Relaxed surfaces of Cs2Zr27N18Bi18 (C2/m)

Miller indices refer to the conventional cell with roughly a = 17.2 Å, b = 10.0 Å, c = 17.5 Å, beta = 102.6°. A slab's termination, or an adsorbate's site, needn't be the most stable one. Unless it was free, the lattice is the bulk crystal's, which may come from another functional.

A (001) slab (18 Bi, 2 Cs, 18 N and 27 Zr atoms), relaxed in r2SCAN:
65
Lattice="9.9533 0 0 -4.9768 8.6197 0 0 0 33.4823" pbc="T T F"
Cs 6.635 1.916 8.516
Bi -1.638 2.885 11.719
Bi 1.659 2.873 11.663
Bi 4.955 2.886 11.719
Bi -3.318 5.75 11.662
Bi 0 5.747 11.663
Bi 3.318 5.746 11.663
Bi -4.974 8.618 11.663
Bi -1.662 8.618 11.662
Bi 1.659 8.596 11.719
Zr 0.006 1.913 14.177
Zr 3.312 1.912 14.176
Zr 6.635 1.916 14.187
Zr -1.658 4.796 14.175
Zr 1.658 4.789 14.173
Zr 4.977 4.796 14.176
Zr -3.317 7.662 14.166
Zr -0.006 7.658 14.175
Zr 3.323 7.658 14.177
N 1.658 0.956 15.441
N 4.977 0.958 15.442
N 8.295 0.958 15.442
N -0.001 3.829 15.439
N 3.319 3.83 15.438
N 6.635 3.83 15.442
N -1.661 6.706 15.441
N 1.66 6.706 15.439
N 4.978 6.706 15.441
Zr 0 0 16.741
Zr 3.317 0.001 16.738
Zr 6.636 -0.001 16.744
Zr -1.658 2.873 16.744
Zr 1.66 2.875 16.741
Zr 4.975 2.874 16.744
Zr -3.319 5.746 16.738
Zr 0.002 5.745 16.738
Zr 3.317 5.745 16.741
N -0.001 1.914 18.041
N 3.317 1.914 18.043
N 6.638 1.914 18.041
N -1.659 4.789 18.04
N 1.658 4.789 18.044
N 4.977 4.79 18.043
N -3.318 7.662 18.04
N 0 7.661 18.04
N 3.318 7.664 18.041
Zr 1.653 0.962 19.306
Zr 4.983 0.962 19.307
Zr 8.294 0.958 19.316
Zr 0 3.824 19.306
Zr 3.318 3.831 19.309
Zr 6.635 3.824 19.307
Zr -1.659 6.704 19.296
Zr 1.665 6.708 19.306
Zr 4.97 6.707 19.306
Bi 3.318 0.024 21.763
Bi 6.639 0.002 21.82
Bi 9.951 0.002 21.82
Bi 1.658 2.873 21.819
Bi 4.977 2.873 21.819
Bi 8.295 2.87 21.82
Bi 0.021 5.734 21.763
Bi 3.318 5.747 21.819
Bi 6.615 5.735 21.763
Cs -1.659 6.704 24.966

A (11-1) slab (36 Bi, 4 Cs, 36 N and 54 Zr atoms), relaxed in r2SCAN:
130
Lattice="9.9533 0 0 1.6743 18.3666 0 0 0 31.4387" pbc="T T F"
Bi 1.659 13.601 5.775
Bi 8.296 13.28 5.912
Bi 4.999 13.229 5.954
Cs 2.13 10.162 7.499
Zr 3.332 14.438 8.232
Zr 9.967 14.448 8.209
Zr 6.651 14.402 8.255
N 4.988 15.736 8.846
N 8.311 15.743 8.844
N 1.673 15.756 8.858
Bi 3.32 4.301 9.353
Bi 6.632 4.304 9.362
Bi 9.952 4.301 9.356
Zr 3.331 17.211 9.406
Zr 6.651 17.2 9.404
Zr 9.969 17.212 9.407
N 3.32 0.377 9.64
N 6.632 0.377 9.643
N 9.953 0.379 9.643
Zr 1.659 1.831 10.001
Zr 4.976 1.827 10
Zr 8.293 1.832 10.001
Bi 9.974 12.508 10.397
Bi 3.338 12.514 10.491
Bi 6.642 12.502 10.48
Zr 1.674 15.131 11.11
Zr 4.994 15.129 11.116
Zr 8.309 15.123 11.114
N 3.329 16.684 11.485
N 6.654 16.684 11.485
N 9.97 16.686 11.485
Zr 1.674 18.247 11.925
Zr 4.992 18.238 11.923
Zr 8.309 18.24 11.923
Bi 1.668 5.653 12.144
N 1.66 1.47 12.155
N 4.977 1.469 12.156
N 8.293 1.469 12.156
Bi 8.29 5.642 12.167
Bi 4.974 5.661 12.17
Zr 3.318 3.094 12.536
Zr 6.634 3.094 12.538
Zr 9.954 3.095 12.537
Cs 8.277 9.719 12.728
Bi 1.683 13.534 13.734
Zr 3.333 16.22 13.697
Zr 6.648 16.223 13.698
Zr 9.972 16.22 13.694
Bi 4.993 13.539 13.753
Bi 8.306 13.578 13.769
N 1.673 17.798 14.155
N 4.992 17.801 14.159
N 8.312 17.799 14.157
Zr 1.659 1.06 14.413
Zr 4.976 1.06 14.414
Zr 8.295 1.061 14.414
N 3.319 2.593 14.802
N 6.634 2.595 14.803
N 9.954 2.596 14.803
Bi 9.978 6.81 14.929
Bi 3.315 6.853 14.947
Bi 6.616 6.823 14.959
Zr 8.293 4.148 15.091
Zr 1.665 4.151 15.09
Zr 4.971 4.153 15.092
Zr 1.68 17.364 16.347
Zr 4.986 17.366 16.349
Zr 8.311 17.369 16.347
Bi 3.336 14.664 16.491
Bi 6.626 14.707 16.51
Bi 9.988 14.695 16.48
N 1.658 0.558 16.637
N 4.976 0.555 16.636
N 8.296 0.556 16.636
Zr 3.317 2.091 17.026
Zr 6.635 2.09 17.025
Zr 9.954 2.09 17.025
N 1.659 3.716 17.28
N 4.978 3.719 17.283
N 8.293 3.718 17.282
Zr 3.318 5.297 17.742
Zr 6.632 5.297 17.745
Zr 9.956 5.294 17.741
Bi 8.299 7.939 17.669
Bi 1.658 7.978 17.685
Bi 4.968 7.983 17.705
Cs 8.328 11.798 18.711
Zr 1.658 0.057 18.903
Zr 4.976 0.055 18.902
Zr 8.296 0.057 18.901
N 3.317 1.68 19.284
N 6.637 1.681 19.283
N 9.953 1.682 19.283
Bi 1.677 15.856 19.268
Bi 4.983 15.864 19.295
Bi 8.315 15.875 19.272
Zr 1.659 3.279 19.516
Zr 4.977 3.27 19.513
Zr 8.295 3.277 19.515
N 3.323 4.833 19.954
N 6.634 4.831 19.954
N 9.95 4.834 19.953
Zr 1.657 6.388 20.323
Zr 4.977 6.386 20.328
Zr 8.295 6.395 20.325
Bi 3.313 9.003 20.948
Bi 6.63 9.009 21.041
Bi 9.962 9.015 20.958
Zr 3.318 1.319 21.438
Zr 6.637 1.319 21.438
Zr 9.954 1.324 21.438
N 1.657 2.773 21.798
N 4.977 2.772 21.795
N 8.298 2.773 21.796
Zr 3.32 4.306 22.033
Zr 6.635 4.305 22.031
Zr 9.953 4.317 22.035
Bi 3.331 17.216 22.086
Bi 6.652 17.216 22.083
Bi 9.972 17.213 22.077
N 1.663 5.781 22.593
N 4.978 5.761 22.58
N 8.293 5.774 22.595
Zr 3.319 7.079 23.207
Zr 6.637 7.07 23.229
Zr 9.954 7.115 23.184
Cs 4.521 11.355 23.94
Bi 8.308 8.237 25.526
Bi 1.652 8.288 25.485
Bi 4.992 7.916 25.663

A (11-1) slab (54 Bi, 6 Cs, 54 N and 81 Zr atoms), relaxed in r2SCAN:
195
Lattice="9.9533 0 0 1.6743 18.3666 0 0 0 39.462" pbc="T T F"
Bi 1.65 13.922 5.619
Bi 5.007 13.489 5.808
Bi 8.293 13.51 5.788
Cs 2.143 10.425 7.154
Zr 3.331 14.641 8.103
Zr 9.967 14.632 8.102
Zr 6.649 14.566 8.165
N 1.672 15.929 8.786
N 4.99 15.904 8.772
N 8.309 15.905 8.774
Zr 6.652 17.347 9.375
Zr 3.331 17.364 9.379
Zr 9.968 17.362 9.379
Bi 3.321 4.435 9.467
Bi 6.629 4.434 9.464
Bi 9.955 4.431 9.459
N 3.321 0.517 9.666
N 6.631 0.516 9.667
N 9.953 0.519 9.671
Zr 4.976 1.95 10.073
Zr 1.659 1.956 10.076
Zr 8.293 1.956 10.074
Bi 9.972 12.6 10.214
Bi 3.338 12.616 10.265
Bi 6.646 12.587 10.343
Zr 1.675 15.217 10.998
Zr 4.992 15.214 11.008
Zr 8.31 15.207 11.009
N 3.328 16.774 11.429
N 6.653 16.771 11.429
N 9.972 16.774 11.428
Zr 1.674 18.316 11.938
Zr 4.992 18.308 11.936
Zr 8.309 18.309 11.936
N 1.661 1.531 12.218
N 4.975 1.53 12.218
N 8.293 1.531 12.218
Bi 8.293 5.648 12.26
Bi 1.665 5.681 12.27
Bi 4.971 5.687 12.283
Cs 8.304 9.657 12.529
Zr 3.318 3.129 12.657
Zr 6.632 3.126 12.656
Zr 9.956 3.126 12.655
Bi 1.679 13.506 13.502
Bi 4.993 13.512 13.531
Bi 8.309 13.55 13.561
Zr 3.333 16.236 13.621
Zr 6.649 16.24 13.622
Zr 9.971 16.238 13.617
N 1.674 17.797 14.151
N 4.991 17.8 14.155
N 8.311 17.801 14.156
Zr 1.659 1.049 14.474
Zr 4.976 1.048 14.474
Zr 8.295 1.048 14.475
N 3.318 2.567 14.891
N 6.634 2.567 14.892
N 9.954 2.569 14.891
Bi 9.963 6.748 15.011
Bi 3.316 6.773 15.022
Bi 6.628 6.751 15.02
Zr 1.661 4.127 15.243
Zr 4.974 4.128 15.242
Zr 8.294 4.123 15.242
Bi 3.332 14.565 16.247
Bi 9.992 14.609 16.241
Bi 6.627 14.624 16.268
Zr 1.679 17.32 16.322
Zr 4.984 17.324 16.326
Zr 8.313 17.327 16.328
N 1.658 0.506 16.71
N 4.976 0.5 16.708
N 8.296 0.503 16.709
Zr 3.319 2.06 17.121
Zr 6.635 2.059 17.12
Zr 9.953 2.057 17.12
N 1.66 3.633 17.479
N 4.976 3.634 17.479
N 8.294 3.633 17.479
Bi 8.298 7.829 17.724
Bi 1.658 7.867 17.721
Bi 4.974 7.867 17.718
Zr 3.318 5.206 17.868
Zr 6.632 5.204 17.868
Zr 9.956 5.204 17.869
Cs 8.31 11.725 18.241
Zr 1.659 0.023 18.988
Zr 4.978 0.021 18.993
Zr 8.293 0.019 18.99
Bi 1.664 15.724 18.991
Bi 4.999 15.725 19.002
Bi 8.31 15.717 19.02
N 3.318 1.589 19.356
N 6.636 1.589 19.356
N 9.953 1.59 19.355
Zr 8.294 3.149 19.731
Zr 1.659 3.152 19.731
Zr 4.977 3.151 19.731
N 3.318 4.712 20.106
N 6.636 4.712 20.106
N 9.954 4.711 20.107
Bi 3.317 8.95 20.442
Zr 1.66 6.282 20.472
Zr 4.976 6.28 20.469
Zr 8.295 6.278 20.474
Bi 6.628 8.942 20.46
Bi 9.964 8.943 20.471
Cs 3.318 12.943 21.221
Zr 3.321 1.097 21.594
Zr 6.635 1.095 21.594
Zr 9.951 1.097 21.593
Bi 3.33 16.839 21.738
Bi 6.654 16.801 21.744
Bi 9.97 16.801 21.741
N 1.66 2.668 21.983
N 4.978 2.667 21.983
N 8.294 2.668 21.983
Zr 3.319 4.242 22.342
Zr 6.635 4.241 22.341
Zr 9.954 4.244 22.342
N 1.658 5.798 22.753
N 4.978 5.801 22.754
N 8.295 5.795 22.752
Zr 3.315 7.341 23.134
Zr 6.644 7.343 23.136
Zr 9.949 7.347 23.14
Bi 5 10.044 23.194
Bi 1.636 10.059 23.221
Bi 8.296 10.103 23.215
Zr 1.659 2.178 24.22
Zr 4.979 2.173 24.22
Zr 8.292 2.174 24.219
Bi 5 17.916 24.442
Bi 8.312 17.894 24.44
Bi 1.665 17.92 24.451
N 3.319 3.734 24.57
N 6.635 3.734 24.571
N 9.953 3.732 24.571
Zr 1.659 5.253 24.987
Zr 4.977 5.253 24.988
Zr 8.295 5.252 24.988
N 3.317 6.867 25.306
N 6.636 6.868 25.307
N 9.954 6.871 25.311
Zr 1.657 8.43 25.845
Zr 4.979 8.428 25.84
Zr 8.295 8.432 25.841
Bi 3.318 11.118 25.901
Bi 6.635 11.156 25.931
Bi 9.949 11.162 25.96
Zr 3.321 3.175 26.806
Zr 6.636 3.172 26.805
Zr 9.951 3.175 26.807
Cs 3.324 15.01 26.933
Bi 4.982 0.614 27.179
Bi 8.289 0.62 27.192
Bi 1.66 0.653 27.202
N 1.661 4.77 27.244
N 4.978 4.771 27.244
N 8.293 4.77 27.244
Zr 3.319 6.358 27.526
Zr 6.635 6.36 27.526
Zr 9.954 6.352 27.524
N 1.656 7.893 28.034
N 4.975 7.896 28.033
N 8.3 7.894 28.033
Zr 3.318 9.461 28.453
Zr 6.635 9.453 28.454
Zr 9.953 9.451 28.464
Bi 4.982 12.081 29.119
Bi 1.656 12.067 29.248
Bi 8.29 12.051 29.197
Zr 1.66 4.346 29.388
Zr 8.295 4.345 29.386
Zr 4.977 4.351 29.388
N 3.322 5.785 29.795
N 6.632 5.784 29.796
N 9.954 5.782 29.791
Bi 3.324 1.867 29.998
Bi 6.632 1.866 29.995
Bi 9.952 1.87 30.003
Zr 1.66 7.306 30.083
Zr 4.976 7.321 30.087
Zr 8.297 7.303 30.083
N 9.956 8.739 30.676
N 3.318 8.763 30.688
N 6.637 8.763 30.69
Zr 4.978 10.101 31.297
Zr 1.66 10.036 31.36
Zr 8.296 10.026 31.359
Cs 9.485 14.242 32.308
Bi 3.335 11.157 33.674
Bi 6.621 11.178 33.654
Bi 9.978 10.746 33.843

A (001) slab (18 Bi, 2 Cs, 18 N and 27 Zr atoms), relaxed in r2SCAN with the first 27 atoms held:
65
Lattice="9.9533 0 0 -4.9768 8.6197 0 0 0 30.0219" pbc="T T F"
Zr 0 0 13.281
Zr 3.317 0 13.28
Zr 6.636 0 13.282
Zr -1.658 2.873 13.282
Zr 1.659 2.873 13.281
Zr 4.976 2.873 13.281
Zr -3.319 5.747 13.28
Zr 0 5.746 13.281
Zr 3.318 5.747 13.281
N 0 1.915 14.577
N 3.318 1.915 14.577
N 6.636 1.915 14.577
N -1.659 4.789 14.576
N 1.659 4.789 14.577
N 4.977 4.789 14.577
N -3.317 7.662 14.576
N -0.001 7.662 14.576
N 3.318 7.662 14.577
Zr 1.657 0.956 15.856
Zr 4.98 0.956 15.856
Zr 8.295 0.957 15.859
Zr -0.002 3.83 15.857
Zr 3.318 3.831 15.852
Zr 6.639 3.829 15.856
Zr -1.658 6.704 15.854
Zr 1.659 6.707 15.857
Zr 4.977 6.707 15.856
Bi 0 0 8.204
Bi 3.318 0 8.204
Bi 6.636 0.001 8.204
Bi -1.66 2.873 8.204
Bi 1.658 2.873 8.203
Bi 4.978 2.873 8.203
Bi -3.318 5.746 8.204
Bi 0 5.746 8.204
Bi 3.318 5.747 8.203
Zr 0.001 1.916 10.712
Zr 3.318 1.916 10.711
Zr 6.635 1.916 10.712
Zr -1.659 4.789 10.712
Zr 1.659 4.789 10.711
Zr 4.976 4.789 10.711
Zr -3.318 7.662 10.712
Zr 0 7.662 10.712
Zr 3.318 7.661 10.712
N 1.659 0.957 11.975
N 4.977 0.958 11.975
N 8.294 0.958 11.975
N 0 3.831 11.975
N 3.318 3.831 11.974
N 6.636 3.831 11.975
N -1.659 6.704 11.975
N 1.659 6.705 11.975
N 4.977 6.705 11.975
Bi 3.318 0.017 18.332
Bi 1.64 2.862 18.332
Bi 4.996 2.862 18.331
Bi 0.015 5.738 18.333
Bi 6.62 5.737 18.332
Bi 3.318 5.768 18.332
Bi 6.639 0.001 18.378
Bi 9.951 0.001 18.378
Bi 8.295 2.87 18.378
Cs 3.318 3.831 21.574
Cs -1.661 6.705 21.583

A (201) slab (54 Bi, 6 Cs, 54 N and 81 Zr atoms), relaxed in r2SCAN with the first 53 atoms held:
195
Lattice="9.9531 0 0 -4.9766 21.1389 0 0 0 36.3047" pbc="T T F"
N 1.658 1.769 15.816
N 4.977 1.769 15.817
N 8.295 1.769 15.816
Zr 0 3.38 15.829
Zr 3.318 3.38 15.83
Zr 6.636 3.38 15.83
N 1.659 4.991 15.84
N 4.977 4.991 15.841
N 8.294 4.991 15.84
Zr 0 6.586 15.865
Zr 3.32 6.59 15.864
Zr 6.633 6.59 15.864
Bi -3.31 18.733 16.477
Bi 0 18.745 16.49
Bi 3.31 18.733 16.477
Cs 0 14.797 16.988
Bi 0 10.847 17.492
Bi 3.321 10.876 17.481
Bi 6.632 10.876 17.481
Zr 1.661 1.859 18.117
Zr 4.977 1.858 18.12
Zr 8.292 1.859 18.117
N 0 3.458 18.14
N 3.318 3.458 18.14
N 6.635 3.458 18.14
Zr 1.659 5.07 18.152
Zr 4.977 5.07 18.152
Zr 8.294 5.07 18.152
N 0 6.682 18.165
N 3.318 6.681 18.164
N 6.635 6.681 18.164
Zr -1.661 8.281 18.187
Zr 1.661 8.281 18.187
Zr 4.977 8.281 18.185
Bi -1.656 20.403 18.824
Bi 1.656 20.403 18.824
Bi 4.977 20.431 18.812
Cs 4.977 16.482 19.316
Bi -1.667 12.545 19.827
Bi 1.667 12.545 19.827
Bi 4.977 12.534 19.815
Zr 3.32 3.55 20.441
Zr 6.633 3.55 20.441
Zr 0 3.554 20.439
N 1.659 5.149 20.464
N 4.977 5.149 20.464
N 8.294 5.149 20.464
Zr 0 6.76 20.476
Zr 3.318 6.76 20.475
Zr 6.636 6.76 20.475
N -1.658 8.371 20.489
N 1.658 8.371 20.489
N 4.977 8.371 20.488
Bi 4.977 14.775 6.847
Bi 0 3.796 7.862
Bi 3.328 3.793 7.868
Bi 6.625 3.793 7.868
Bi -1.899 14.092 8.325
Bi 1.899 14.092 8.325
Zr -3.348 16.709 8.576
Zr 3.348 16.709 8.576
N -1.641 18.023 8.81
N 1.641 18.023 8.81
N 4.977 18.104 8.806
Zr 0 16.544 8.898
N 0 0.032 9
N 3.324 0.024 8.997
N 6.629 0.024 8.997
Zr 1.66 1.526 9.043
Zr 4.977 1.502 9.04
Zr 8.294 1.526 9.043
Zr -3.31 19.622 9.107
Zr 0 19.566 9.111
Zr 3.31 19.622 9.107
Cs 4.977 11.805 9.26
Bi 1.669 5.689 10.273
Bi 4.977 5.738 10.342
Bi 8.284 5.689 10.273
Zr 4.977 17.913 11.128
N 1.665 1.66 11.227
N 4.977 1.657 11.231
N 8.288 1.66 11.227
Bi -3.271 15.149 11.161
Bi 3.271 15.149 11.161
Zr -1.667 17.946 11.226
Zr 1.667 17.946 11.226
Zr 3.325 0.047 11.334
Zr 6.628 0.047 11.334
Zr 0 0.067 11.334
Zr 0 3.302 11.257
Zr 3.321 3.299 11.254
Zr 6.632 3.299 11.254
N -3.338 19.578 11.257
N 0 19.563 11.267
N 3.338 19.578 11.257
Bi 0 15.289 11.642
Cs 0 11.359 11.868
Bi 0 7.396 12.699
Bi 3.309 7.448 12.725
Bi 6.644 7.448 12.725
Zr 1.659 1.737 13.532
Zr 4.977 1.745 13.533
Zr 8.295 1.737 13.532
N 0 3.334 13.55
Zr 1.664 4.928 13.54
Zr 4.977 4.939 13.542
Zr 8.29 4.928 13.54
Zr -3.336 19.589 13.491
Zr 0 19.62 13.517
Zr 3.336 19.589 13.491
N 0 0.098 13.586
N 3.31 0.094 13.598
N 6.644 0.094 13.598
N 3.322 3.332 13.551
N 6.631 3.332 13.551
Bi 4.977 16.826 13.933
Bi -1.709 16.976 14.117
Bi 1.709 16.976 14.117
Bi -1.662 9.13 15.12
Bi 1.662 9.13 15.12
Bi 4.977 9.15 15.124
Zr 0 0.175 15.816
Zr 3.311 0.191 15.832
Zr 6.642 0.191 15.832
Zr 3.311 9.949 20.473
Zr 6.642 9.949 20.473
Zr 0 9.965 20.489
Bi 1.662 1.01 21.184
Bi 4.977 0.989 21.181
Bi 8.291 1.01 21.184
Bi -3.268 14.303 22.188
Bi 3.268 14.303 22.188
Bi 0 14.452 22.372
N 0 10.042 22.719
N 3.31 10.046 22.706
N 6.644 10.046 22.706
Zr 1.664 5.212 22.765
Zr 4.977 5.201 22.763
Zr 8.29 5.212 22.765
N 0 6.806 22.755
N 3.322 6.808 22.754
N 6.631 6.808 22.754
Zr -1.659 8.403 22.773
Zr 1.659 8.403 22.773
Zr 4.977 8.395 22.771
Zr -1.641 11.69 22.814
Zr 1.641 11.69 22.814
Zr 4.977 11.658 22.788
Bi 0 2.744 23.605
Bi 3.309 2.692 23.579
Bi 6.644 2.692 23.579
Cs 4.977 19.92 24.436
Bi 4.977 15.99 24.663
Zr 0 6.838 25.048
Zr 0 10.073 24.971
Zr 3.325 10.092 24.971
Zr 6.628 10.092 24.971
N -1.639 11.7 25.048
N 1.639 11.7 25.048
N 4.977 11.716 25.037
Zr 3.321 6.841 25.051
Zr 6.632 6.841 25.051
N -1.665 8.48 25.078
N 1.665 8.48 25.078
N 4.977 8.483 25.074
Zr 3.31 13.333 25.078
Zr 6.643 13.333 25.078
Bi -1.706 16.13 25.144
Bi 1.706 16.13 25.144
Zr 0 13.366 25.176
Bi 4.977 4.402 25.962
Bi 1.669 4.451 26.032
Bi 8.284 4.451 26.032
Cs 0 19.473 27.045
Zr -1.667 11.656 27.198
Zr 1.667 11.656 27.198
Zr 4.977 11.713 27.193
Zr -1.66 8.614 27.262
Zr 1.66 8.614 27.262
Zr 4.977 8.637 27.265
N 0 10.108 27.305
N 3.324 10.116 27.308
N 6.629 10.116 27.308
Zr 4.977 14.734 27.407
N 0 13.174 27.499
N 3.335 13.255 27.495
N 6.618 13.255 27.495
Zr -1.629 14.57 27.729
Zr 1.629 14.57 27.729
Bi -3.078 17.186 27.98
Bi 3.078 17.186 27.98
Bi 0 6.344 28.442
Bi 3.328 6.347 28.437
Bi 6.625 6.347 28.437
Bi 0 16.503 29.458

A (100) slab (36 Bi, 4 Cs, 36 N and 54 Zr atoms), relaxed in r2SCAN with the first 68 atoms held:
130
Lattice="9.9531 0 0 0 17.516 0 0 0 33.8165" pbc="T T F"
Zr 0 0 12.702
Zr 3.317 0 12.702
Zr 6.636 0 12.702
N 1.658 1.474 13.354
N 4.977 1.474 13.354
N 8.295 1.474 13.354
Bi 0 12.547 13.806
Bi 3.307 12.576 13.797
Bi 6.646 12.576 13.797
Zr 0 2.933 14.009
Zr 3.315 2.932 14.012
Zr 6.638 2.932 14.012
Zr 1.656 15.211 14.196
Zr 4.977 15.215 14.196
Zr 8.297 15.211 14.196
Bi 1.656 5.594 14.396
Bi 4.977 5.563 14.396
Bi 8.297 5.594 14.396
N 0 16.669 14.854
N 3.317 16.668 14.854
N 6.636 16.668 14.854
Zr 1.659 0.626 15.505
Zr 4.977 0.626 15.506
Zr 8.294 0.626 15.505
Cs 4.977 9.387 15.505
N 0 2.099 16.158
N 3.318 2.098 16.159
N 6.635 2.098 16.159
Bi 1.667 13.201 16.603
Bi 4.977 13.207 16.619
Bi 8.286 13.201 16.603
Zr 1.659 3.555 16.811
Zr 4.977 3.554 16.814
Zr 8.294 3.555 16.811
Zr 0 15.839 17.002
Zr 3.317 15.837 17.005
Zr 6.636 15.837 17.005
Bi 0 6.186 17.198
Bi 3.31 6.191 17.213
Bi 6.643 6.191 17.213
N 1.658 17.294 17.657
N 4.977 17.294 17.659
N 8.295 17.294 17.657
Zr 0 1.251 18.311
Zr 3.318 1.25 18.311
Zr 6.636 1.25 18.311
Cs 0 10.006 18.312
N 1.659 2.724 18.962
N 4.977 2.724 18.962
N 8.294 2.724 18.962
Bi 0 13.83 19.421
Bi 3.321 13.799 19.42
Bi 6.632 13.799 19.42
Zr 0 4.178 19.62
Zr 3.32 4.182 19.62
Zr 6.633 4.182 19.62
Zr 1.661 16.461 19.805
Zr 4.977 16.459 19.807
Zr 8.292 16.461 19.805
Bi 1.67 6.817 20.019
Bi 4.977 6.846 20.01
Bi 8.284 6.817 20.019
N 0 0.403 20.462
N 3.318 0.403 20.462
N 6.635 0.403 20.462
Zr 1.659 1.877 21.115
Zr 4.977 1.877 21.115
Zr 8.294 1.877 21.115
Bi 0 13.049 6.309
Bi 2.91 11.935 7.461
Bi 7.044 11.935 7.461
Zr 1.627 14.375 8.569
Zr 8.326 14.375 8.569
Zr 4.977 14.107 8.776
N 3.333 15.521 9.237
N 6.62 15.521 9.237
N 0 15.598 9.288
Cs 4.977 8.239 9.449
Zr 1.662 16.909 10.104
Zr 4.977 16.85 10.075
Zr 8.291 16.909 10.104
Bi 1.684 11.957 10.45
Bi 8.269 11.957 10.45
N 0 0.87 10.588
N 3.324 0.864 10.582
N 6.629 0.864 10.582
Bi 4.977 11.92 10.804
Zr 4.977 2.202 11.232
Bi 3.316 4.76 11.192
Bi 6.637 4.76 11.192
Zr 1.655 2.231 11.252
Zr 8.299 2.231 11.252
Bi 0 4.791 11.258
Zr 0 14.518 11.369
Zr 3.312 14.549 11.449
Zr 6.641 14.549 11.449
N 1.643 16.031 12.083
N 4.977 16.03 12.08
N 8.31 16.031 12.083
N 0 3.362 21.736
N 3.333 3.362 21.733
N 6.62 3.362 21.733
Zr 1.664 4.844 22.368
Zr 8.289 4.844 22.368
Zr 4.977 4.874 22.448
Bi 1.66 14.633 22.625
Bi 4.977 14.601 22.559
Bi 8.293 14.633 22.625
Zr 0 17.19 22.585
Zr 3.322 17.162 22.565
Zr 6.631 17.162 22.565
Bi 0 7.473 23.013
N 1.653 1.013 23.234
N 4.977 1.006 23.228
N 8.3 1.013 23.234
Bi 3.293 7.436 23.367
Bi 6.661 7.436 23.367
Zr 0 2.542 23.741
Zr 3.314 2.484 23.712
Zr 6.639 2.484 23.712
Cs 0 11.153 24.367
N 4.977 3.794 24.529
N 1.643 3.871 24.579
N 8.31 3.871 24.579
Zr 0 5.286 25.041
Zr 3.35 5.017 25.247
Zr 6.604 5.017 25.247
Bi 2.067 7.458 26.356
Bi 7.886 7.458 26.356
Bi 4.977 6.344 27.508
